Relaxed structures: P-3m1 Tm2O2S(01-11) on P2/c InTaO4(010)

3 cells of Tm2O2S(01-11) on 3 of InTaO4(010), with [1-213] along [10-1]; the film is strained by −2.1% and −4.8% in the plane and +2.9% along its normal. The learned potential PET-MAD placed the film on the substrate, for up to three pairs of terminations. DFT then relaxed up to 6 Å on each side of the interface, with the rest of the substrate held and the rest of the film rigid, and the same atoms of each slab alone.

The interface (24 In, 138 O, 21 S, 24 Ta and 42 Tm atoms), relaxed in r2SCAN+rVV10:
249
Lattice="4.957 5.1607 0 -9.5549 5.1607 0 0 0 57.6" pbc="T T F"
O -3.533 2.278 7.169
O 1.304 2.278 7.169
O -5.965 5.47 7.169
O -1.128 5.47 7.169
O 3.709 5.47 7.169
O -3.414 7.439 7.169
In -4.75 3.875 7.706
In 0.087 3.875 7.706
In -4.631 9.036 7.706
Ta -2.392 1.293 8.288
Ta -7.11 6.453 8.288
Ta -2.272 6.453 8.288
O -1.297 2.853 8.806
O -8.2 4.894 8.806
O -3.363 4.894 8.806
O 1.474 4.893 8.806
O -6.015 8.014 8.806
O -1.177 8.014 8.806
O -3.411 2.276 9.954
O 1.427 2.276 9.954
O -6.087 5.466 9.955
O -1.25 5.466 9.955
O 3.587 5.466 9.955
O -3.291 7.436 9.954
Ta -7.167 3.87 10.401
Ta -2.329 3.87 10.401
Ta 2.508 3.87 10.401
In 0.03 1.29 11.207
In -4.688 6.451 11.207
In 0.149 6.451 11.207
O -1.094 3.086 11.582
O -8.404 4.654 11.581
O -3.566 4.654 11.581
O 1.271 4.653 11.581
O -5.811 8.247 11.582
O -0.974 8.247 11.582
O -3.626 2.07 12.936
O 1.212 2.07 12.936
O -5.869 5.671 12.936
O -1.032 5.671 12.936
O 3.805 5.671 12.936
O -3.506 7.23 12.936
In -4.747 3.87 13.277
In 0.09 3.87 13.277
In -4.628 9.031 13.277
Ta -2.389 1.29 14.136
Ta -7.106 6.451 14.136
Ta -2.269 6.451 14.136
O -1.312 2.906 14.549
O -8.183 4.835 14.549
O -3.346 4.835 14.549
O 1.491 4.835 14.549
O -6.029 8.067 14.549
O -1.192 8.067 14.549
O -3.406 2.255 15.729
O 1.431 2.255 15.729
O -6.089 5.486 15.729
O -1.252 5.486 15.729
O 3.585 5.486 15.729
O -3.286 7.415 15.729
Ta -7.166 3.87 16.141
Ta -2.329 3.87 16.141
Ta 2.508 3.87 16.141
In 0.03 1.29 17
In -4.688 6.451 17
In 0.15 6.451 17
O -1.092 3.091 17.342
O -8.403 4.65 17.342
O -3.566 4.65 17.342
O 1.272 4.65 17.342
O -5.81 8.252 17.342
O -0.972 8.252 17.342
O -3.626 2.07 18.717
O 1.212 2.07 18.717
O -5.869 5.671 18.717
O -1.032 5.671 18.717
O 3.805 5.671 18.717
O -3.506 7.23 18.717
In -4.747 3.87 19.058
In 0.09 3.87 19.058
In -4.628 9.031 19.058
Ta -2.389 1.29 19.918
Ta -7.106 6.451 19.918
Ta -2.269 6.451 19.918
O -1.312 2.906 20.33
O -8.183 4.835 20.33
O -3.346 4.835 20.33
O 1.491 4.835 20.33
O -6.029 8.067 20.33
O -1.192 8.067 20.33
O -3.406 2.255 21.51
O 1.431 2.255 21.51
O -6.089 5.486 21.51
O -1.252 5.486 21.51
O 3.585 5.486 21.51
O -3.286 7.415 21.51
Ta -7.166 3.87 21.923
Ta -2.329 3.87 21.923
Ta 2.508 3.87 21.923
In 0.03 1.29 22.782
In -4.688 6.451 22.782
In 0.15 6.451 22.782
O -1.092 3.091 23.123
O -8.403 4.65 23.123
O -3.566 4.65 23.123
O 1.272 4.65 23.123
O -5.81 8.252 23.123
O -0.972 8.252 23.123
O -3.63 2.068 24.495
O 1.199 2.063 24.538
O -5.878 5.685 24.521
O -1.03 5.661 24.473
O 3.79 5.662 24.474
O -3.495 7.236 24.452
In -4.758 3.869 24.83
In -4.625 9.027 24.841
In 0.08 3.868 24.855
Ta -7.113 6.442 25.718
Ta 2.564 6.434 25.678
Ta -2.261 6.465 25.657
O -1.336 2.886 26.121
O -8.16 4.83 26.087
O 1.478 4.835 26.132
O -3.385 4.864 26.101
O -1.17 8.049 26.114
O -6.04 8.063 26.101
O -1.283 5.452 27.241
O 3.649 5.466 27.22
O -3.323 7.463 27.168
O -3.451 2.244 27.307
O 1.411 2.282 27.395
O -6.085 5.471 27.372
Ta -2.414 3.874 27.706
Ta 2.566 3.866 27.733
Ta -2.236 9.029 27.749
In -4.578 6.479 28.449
In -0.061 1.303 28.539
In 0.094 6.379 28.477
O -8.461 4.674 28.823
O -3.566 4.68 28.936
O 1.597 4.925 28.949
O -5.772 8.174 28.858
O -1.201 3.125 28.957
O -1.241 7.981 28.976
O -0.553 5.5 30.355
O -3.768 6.953 30.402
S -0.681 1.081 31.025
O 2.68 3.604 31.068
Tm -1.443 3.722 31.216
Tm 1.506 5.271 31.245
Tm -1.666 7.136 31.183
Tm -4.814 8.71 31.154
S -3.956 2.732 31.339
S -7.135 4.579 31.445
Tm -4.549 5.308 31.634
Tm 1.792 1.952 31.858
O -2.499 5.363 32.245
O 0.412 3.686 32.298
O -5.598 7.006 32.39
O 1.836 5.677 33.423
O -1.371 7.428 33.405
O -4.55 9.187 33.417
Tm 3.849 5.664 34.23
Tm 0.699 7.397 34.176
Tm -2.485 9.12 34.186
S -1.714 3.103 34.346
S -4.859 4.84 34.368
Tm -2.291 5.731 34.429
S -8.064 6.6 34.41
Tm 0.828 4.045 34.468
Tm -5.45 7.484 34.493
O 2.91 4.002 35.243
O -0.264 5.734 35.227
O -3.418 7.438 35.227
O -0.844 0.884 36.39
O -4.029 2.604 36.39
O -7.214 4.324 36.39
Tm -1.971 2.575 37.164
Tm -5.156 4.296 37.164
Tm -8.341 6.016 37.164
S 0.578 3.471 37.291
S -2.607 5.191 37.291
S -5.792 6.911 37.291
Tm 3.129 4.366 37.416
Tm -0.055 6.086 37.416
Tm -3.24 7.806 37.416
O 2.001 6.057 38.192
O -1.184 7.777 38.192
O -4.369 9.498 38.192
O -1.773 2.931 39.348
O -4.958 4.652 39.348
O -8.143 6.372 39.348
Tm 0.285 2.903 40.123
Tm -2.9 4.623 40.123
Tm -6.085 6.343 40.123
S 2.834 3.798 40.249
S -0.351 5.519 40.249
S -3.536 7.239 40.249
Tm 2.201 6.414 40.375
Tm -0.984 8.134 40.375
Tm -4.169 9.854 40.375
O -0.7 1.224 41.151
O -3.885 2.944 41.151
O -7.07 4.664 41.151
O 0.483 3.259 42.306
O -2.702 4.979 42.306
O -5.887 6.699 42.306
Tm 2.541 3.23 43.081
Tm -0.644 4.95 43.081
Tm -3.829 6.671 43.081
S 1.906 5.846 43.208
S -1.28 7.566 43.208
S -4.464 9.286 43.208
Tm -0.5 1.58 43.333
Tm -3.685 3.301 43.333
Tm -6.87 5.021 43.333
O -1.629 3.271 44.109
O -4.814 4.992 44.109
O -7.999 6.712 44.109
O 2.744 3.588 45.321
O -0.44 5.308 45.321
O -3.625 7.029 45.321
Tm 1.624 5.313 46.098
Tm -1.561 7.033 46.098
Tm -4.746 8.754 46.098
S -0.762 1.051 46.219
S -3.947 2.772 46.219
S -7.131 4.492 46.219
Tm 1.8 1.926 46.407
Tm -1.385 3.646 46.407
Tm -4.57 5.367 46.407
O 0.67 3.625 47.238
O -2.515 5.345 47.238
O -5.7 7.065 47.238
O 1.877 5.733 48.258
O -1.307 7.453 48.258
O -4.492 9.173 48.258
Tm -1.024 0.563 49.045
Tm -4.209 2.284 49.045
Tm -7.394 4.004 49.045
Tm 0.959 4.092 49.471
Tm -2.226 5.812 49.471
Tm -5.411 7.533 49.471
S -1.667 3.121 49.579
S -4.852 4.841 49.579
S -8.037 6.561 49.579
O 3.047 4.132 50.161
O -0.138 5.852 50.161
O -3.323 7.572 50.161

The strained slab of P-3m1 Tm2O2S(01-11) alone (42 O, 21 S and 42 Tm atoms), relaxed in r2SCAN+rVV10:
105
Lattice="4.957 5.1607 0 -9.5549 5.1607 0 0 0 33.6" pbc="T T F"
O 2.626 3.508 7.129
O -0.559 5.229 7.129
O -3.744 6.949 7.129
S -0.813 1.056 7.71
S -3.998 2.776 7.71
S -7.183 4.497 7.71
Tm 1.507 5.231 7.782
Tm -1.678 6.951 7.782
Tm -4.863 8.671 7.782
Tm 1.737 1.908 8.187
Tm -1.448 3.628 8.187
Tm -4.633 5.349 8.187
O 0.596 3.597 8.931
O -2.589 5.317 8.931
O -5.774 7.038 8.931
O 1.789 5.692 9.954
O -1.396 7.412 9.954
O -4.581 9.133 9.954
Tm 3.842 5.668 10.72
Tm 0.657 7.388 10.72
Tm -2.528 9.108 10.72
S -1.73 3.114 10.917
S -4.915 4.834 10.917
S -8.1 6.554 10.917
Tm 0.848 4.02 11.046
Tm -2.337 5.74 11.046
Tm -5.522 7.461 11.046
O 2.903 4.007 11.782
O -0.282 5.727 11.782
O -3.467 7.448 11.782
O -0.871 0.881 12.942
O -4.056 2.602 12.942
O -7.241 4.322 12.942
Tm -1.998 2.573 13.717
Tm -5.183 4.293 13.717
Tm -8.368 6.014 13.717
S 0.551 3.469 13.844
S -2.634 5.189 13.844
S -5.819 6.909 13.844
Tm 3.102 4.364 13.969
Tm -0.083 6.084 13.969
Tm -3.268 7.804 13.969
O 1.974 6.055 14.745
O -1.211 7.775 14.745
O -4.396 9.495 14.745
O -1.8 2.929 15.901
O -4.985 4.649 15.901
O -8.17 6.37 15.901
Tm 0.258 2.901 16.675
Tm -2.927 4.621 16.675
Tm -6.112 6.341 16.675
S 2.807 3.796 16.802
S -0.378 5.516 16.802
S -3.563 7.237 16.802
Tm 2.173 6.411 16.927
Tm -1.012 8.132 16.927
Tm -4.197 9.852 16.927
O -0.727 1.221 17.703
O -3.912 2.942 17.703
O -7.097 4.662 17.703
O 0.456 3.256 18.859
O -2.729 4.977 18.859
O -5.914 6.697 18.859
Tm 2.514 3.228 19.634
Tm -0.671 4.948 19.634
Tm -3.856 6.668 19.634
S 1.878 5.844 19.76
S -1.307 7.564 19.76
S -4.492 9.284 19.76
Tm -0.528 1.578 19.886
Tm -3.713 3.298 19.886
Tm -6.898 5.019 19.886
O -1.656 3.269 20.661
O -4.841 4.989 20.661
O -8.026 6.71 20.661
O 2.717 3.586 21.873
O -0.468 5.306 21.873
O -3.653 7.026 21.873
Tm 1.596 5.311 22.651
Tm -1.589 7.031 22.651
Tm -4.773 8.751 22.651
S -0.789 1.049 22.772
S -3.974 2.769 22.772
S -7.159 4.49 22.772
Tm 1.773 1.924 22.96
Tm -1.412 3.644 22.96
Tm -4.597 5.364 22.96
O 0.642 3.622 23.791
O -2.543 5.343 23.791
O -5.728 7.063 23.791
O 1.85 5.73 24.811
O -1.335 7.451 24.811
O -4.52 9.171 24.811
Tm 3.905 5.722 25.598
Tm 0.72 7.442 25.598
Tm -2.465 9.162 25.598
Tm 0.931 4.09 26.024
Tm -2.254 5.81 26.024
Tm -5.439 7.531 26.024
S -1.695 3.119 26.131
S -4.88 4.839 26.131
S -8.065 6.559 26.131
O 3.02 4.13 26.714
O -0.165 5.85 26.714
O -3.35 7.57 26.714
